Relaxed structures from a DFT study of C on O's site next to Mg on Si's site in SiO2 (P3221)

They can include metastable forms, forms that only their symmetry keeps from distorting, and reference structures, such as a clean host or a free molecule. Many lattices were held, and may come from another functional. Learned potentials proposed many of the starting structures, and made any amorphous part.

A supercell with the defect (1 C, 1 Mg, 47 O and 23 Si atoms, net moment 2 μB), relaxed in r2SCAN:
72
Lattice="0 -8.5203 -5.416 0 8.5203 -5.416 9.8384 0 -5.416" pbc="T T T"
O 8.312 0.64 -13.626
O 6.248 -0.989 -13.485
O 8.68 3.244 -13.374
Si 7.338 -0.161 -12.63
Si 9.675 4.266 -12.624
O 8.791 5.431 -11.931
O 8.236 -1.278 -11.834
O 6.492 0.836 -11.716
O 5.786 3.444 -11.658
O 9.288 -3.649 -11.459
O 3.318 -0.449 -11.443
Si 3.838 -1.878 -10.886
Si 6.265 2.156 -10.81
Si 8.777 6.606 -10.828
Si 8.825 -2.222 -10.669
O 5.309 -1.717 -10.229
O 2.684 2.667 -10.184
O 7.59 -6.173 -10.148
O 7.676 2.5 -10.127
O 2.819 -2.436 -9.782
O 0.264 1.807 -9.68
O 5.141 1.791 -9.717
O 7.692 -2.592 -9.598
O 7.853 6.031 -9.545
Si 1.331 -2.234 -9.156
Si 3.709 2.124 -9.057
Si 6.287 6.287 -9.075
Si 8.659 -6.513 -9
Si 6.195 -2.319 -9.021
Si 8.607 1.861 -8.926
O 0.635 -3.57 -8.737
O 5.596 -3.703 -8.463
O 8.035 0.383 -8.508
O 3.182 0.786 -8.339
O 5.997 4.916 -8.256
Mg 8.762 4.637 -8.079
O 3.896 3.3 -7.961
O 3.769 -5.475 -7.89
O 1.461 -1.178 -7.923
O 6.207 -1.28 -7.788
O 8.536 2.826 -7.693
Si 4.745 -4.37 -7.26
Si 7.132 -0.072 -7.243
Si 2.326 -0.023 -7.232
Si 4.862 4.336 -7.216
O 6.205 1.111 -6.654
O 3.973 5.573 -6.687
O 1.392 -7.184 -6.59
O 3.817 -3.286 -6.503
O 1.314 0.98 -6.479
O 3.35 -0.69 -6.156
O 0.684 3.498 -6.089
O 8.031 -0.621 -6.006
O 5.686 3.631 -6.023
C 0.592 -4.378 -5.869
Si 6.166 2.192 -5.451
Si 1.206 -6.067 -5.416
Si 3.784 -2.068 -5.447
Si 1.204 2.155 -5.372
O 5.302 -1.946 -4.876
O 0.388 7.029 -4.88
O 2.68 2.478 -4.808
O 0.315 -1.642 -4.587
O 5.129 1.693 -4.32
O 2.804 -2.394 -4.196
O 0.228 1.644 -4.198
Si 3.685 1.963 -3.665
Si 1.373 -2.188 -3.474
O 3.162 0.586 -3.019
O 0.845 -3.595 -2.88
O 1.392 -1.114 -2.272
Si 2.296 0.119 -1.738

A supercell with the defect (1 C, 1 Mg, 47 O and 23 Si atoms, net moment 2 μB), relaxed in HSE06:
72
Lattice="0 -8.5203 -5.416 0 8.5203 -5.416 9.8384 0 -5.416" pbc="T T T"
O 8.321 0.656 -13.603
O 6.27 -0.981 -13.497
O 8.697 3.257 -13.392
Si 7.348 -0.161 -12.627
Si 9.688 4.265 -12.625
O 8.804 5.419 -11.925
O 8.241 -1.281 -11.836
O 6.494 0.821 -11.708
O 5.8 3.428 -11.682
O 9.283 -3.655 -11.453
O 3.306 -0.461 -11.446
Si 3.831 -1.883 -10.888
Si 6.258 2.146 -10.818
Si 8.778 6.596 -10.831
Si 8.815 -2.227 -10.67
O 5.289 -1.71 -10.216
O 2.657 2.674 -10.162
O 7.569 -6.18 -10.127
O 7.656 2.491 -10.12
O 2.805 -2.451 -9.802
O 0.244 1.79 -9.698
O 5.116 1.796 -9.745
O 7.672 -2.591 -9.613
O 7.851 6.023 -9.555
Si 1.33 -2.227 -9.162
Si 3.703 2.137 -9.06
Si 6.295 6.287 -9.073
Si 8.656 -6.511 -8.998
Si 6.186 -2.311 -9.021
Si 8.598 1.858 -8.931
O 0.637 -3.551 -8.721
O 5.593 -3.689 -8.456
O 8.035 0.386 -8.501
O 3.196 0.807 -8.321
O 6.017 4.927 -8.239
Mg 8.768 4.634 -8.086
O 3.915 3.317 -7.978
O 3.775 -5.465 -7.899
O 1.481 -1.16 -7.946
O 6.211 -1.273 -7.793
O 8.542 2.828 -7.706
Si 4.753 -4.372 -7.26
Si 7.137 -0.075 -7.242
Si 2.343 -0.022 -7.234
Si 4.876 4.339 -7.216
O 3.99 5.571 -6.685
O 1.401 -7.176 -6.588
O 6.217 1.104 -6.646
O 3.828 -3.304 -6.483
O 1.333 0.964 -6.465
O 3.364 -0.709 -6.173
O 0.685 3.478 -6.1
O 8.032 -0.638 -6.014
O 5.688 3.62 -6.029
C 0.568 -4.384 -5.849
Si 1.193 -6.068 -5.413
Si 3.785 -2.076 -5.444
Si 1.2 2.143 -5.371
Si 6.16 2.185 -5.449
O 5.294 -1.956 -4.859
O 0.381 7.027 -4.881
O 2.661 2.48 -4.79
O 0.298 -1.655 -4.577
O 5.109 1.69 -4.335
O 2.791 -2.381 -4.205
O 0.209 1.637 -4.215
Si 3.679 1.969 -3.662
Si 1.368 -2.18 -3.473
O 3.17 0.596 -3.005
O 0.863 -3.583 -2.86
O 1.389 -1.096 -2.285
Si 2.296 0.124 -1.737

A supercell with the defect (1 C, 1 Mg, 47 O and 23 Si atoms, net moment 2 μB), relaxed in PBEsol:
72
Lattice="0 -8.5203 -5.416 0 8.5203 -5.416 9.8384 0 -5.416" pbc="T T T"
O 8.318 0.61 -13.656
O 6.208 -0.979 -13.481
O 8.662 3.22 -13.342
Si 7.328 -0.159 -12.64
Si 9.666 4.265 -12.62
O 8.773 5.441 -11.939
O 8.22 -1.29 -11.846
O 6.502 0.862 -11.723
O 5.793 3.483 -11.638
O 9.296 -3.647 -11.466
O 3.315 -0.431 -11.425
Si 3.84 -1.871 -10.883
Si 6.281 2.182 -10.802
Si 8.786 6.618 -10.826
Si 8.825 -2.214 -10.667
O 7.618 -6.159 -10.167
O 5.326 -1.7 -10.24
O 2.705 2.686 -10.214
O 7.702 2.536 -10.123
O 2.833 -2.456 -9.769
O 0.297 1.802 -9.659
O 5.162 1.791 -9.701
O 7.703 -2.608 -9.582
O 7.861 6.042 -9.534
Si 1.332 -2.249 -9.152
Si 3.711 2.128 -9.068
Si 6.283 6.289 -9.075
Si 8.673 -6.521 -9.001
Si 6.194 -2.323 -9.02
Si 8.619 1.861 -8.916
O 0.624 -3.592 -8.747
O 5.582 -3.719 -8.486
O 8.033 0.369 -8.532
O 3.177 0.775 -8.363
O 6.02 4.902 -8.253
Mg 8.736 4.629 -8.1
O 3.879 3.302 -7.955
O 3.762 -5.502 -7.866
O 1.452 -1.197 -7.902
O 6.199 -1.293 -7.769
O 8.539 2.815 -7.661
Si 4.734 -4.369 -7.26
Si 7.132 -0.069 -7.247
Si 2.319 -0.018 -7.237
Si 4.861 4.338 -7.213
O 6.192 1.121 -6.67
O 3.968 5.59 -6.705
O 1.375 -7.176 -6.607
O 3.785 -3.274 -6.529
O 1.296 0.997 -6.498
O 3.353 -0.663 -6.144
O 0.698 3.529 -6.071
O 8.04 -0.594 -5.997
O 5.681 3.644 -6.002
C 0.582 -4.373 -5.87
Si 3.776 -2.062 -5.454
Si 1.207 -6.05 -5.425
Si 1.215 2.166 -5.37
Si 6.177 2.195 -5.449
O 5.309 -1.957 -4.898
O 0.408 7.043 -4.886
O 2.709 2.482 -4.824
O 0.324 -1.614 -4.601
O 5.159 1.673 -4.297
O 2.812 -2.402 -4.187
O 0.25 1.639 -4.183
Si 3.696 1.946 -3.662
Si 1.368 -2.191 -3.476
O 3.156 0.555 -3.037
O 0.825 -3.612 -2.907
O 1.375 -1.133 -2.25
Si 2.287 0.116 -1.736

A supercell with the defect (1 C, 1 Mg, 47 O and 23 Si atoms, net moment 2 μB), relaxed in RPBE:
72
Lattice="0 -8.5203 -5.416 0 8.5203 -5.416 9.8384 0 -5.416" pbc="T T T"
O 8.291 0.589 -13.688
O 6.18 -1.018 -13.458
O 8.657 3.197 -13.312
Si 7.296 -0.153 -12.646
Si 9.663 4.267 -12.614
O 8.751 5.444 -11.945
O 8.212 -1.246 -11.816
O 6.439 0.895 -11.777
O 5.785 3.532 -11.605
O 9.299 -3.635 -11.47
O 3.325 -0.414 -11.418
Si 3.849 -1.863 -10.877
Si 6.276 2.198 -10.811
Si 8.782 6.616 -10.819
Si 8.833 -2.195 -10.661
O 5.355 -1.694 -10.263
O 7.641 -6.127 -10.183
O 7.732 2.509 -10.173
O 2.726 2.69 -10.223
O 2.868 -2.435 -9.727
O 5.187 1.805 -9.671
O 7.724 -2.617 -9.565
O 0.312 1.802 -9.646
O 7.857 6.022 -9.518
Si 1.349 -2.266 -9.13
Si 3.711 2.107 -9.06
Si 6.262 6.265 -9.078
Si 8.674 -6.524 -9
Si 6.203 -2.324 -9.022
Si 8.63 1.846 -8.936
O 0.683 -3.639 -8.74
O 5.583 -3.727 -8.497
O 8.045 0.347 -8.543
O 3.174 0.722 -8.406
O 5.949 4.862 -8.298
Mg 8.776 4.615 -8.106
O 1.419 -1.217 -7.863
O 3.824 3.253 -7.9
O 3.761 -5.509 -7.849
O 6.188 -1.291 -7.766
O 8.517 2.802 -7.683
Si 4.726 -4.353 -7.257
Si 7.135 -0.068 -7.248
Si 2.305 -0.018 -7.241
Si 4.82 4.321 -7.208
O 6.188 1.126 -6.674
O 3.929 5.581 -6.696
O 1.363 -7.171 -6.616
O 3.757 -3.247 -6.555
O 1.29 1.036 -6.535
O 3.341 -0.631 -6.122
O 0.719 3.568 -6.052
O 8.049 -0.582 -5.986
O 5.677 3.659 -5.995
C 0.603 -4.361 -5.875
Si 3.774 -2.046 -5.458
Si 1.217 -6.047 -5.422
Si 1.235 2.186 -5.375
Si 6.187 2.205 -5.448
O 5.322 -1.939 -4.924
O 0.411 7.022 -4.868
O 2.743 2.492 -4.838
O 0.342 -1.589 -4.607
O 5.191 1.667 -4.274
O 2.828 -2.41 -4.174
O 0.282 1.635 -4.18
Si 3.713 1.944 -3.659
Si 1.373 -2.19 -3.473
O 3.162 0.545 -3.047
O 0.818 -3.618 -2.919
O 1.369 -1.137 -2.235
Si 2.289 0.119 -1.737
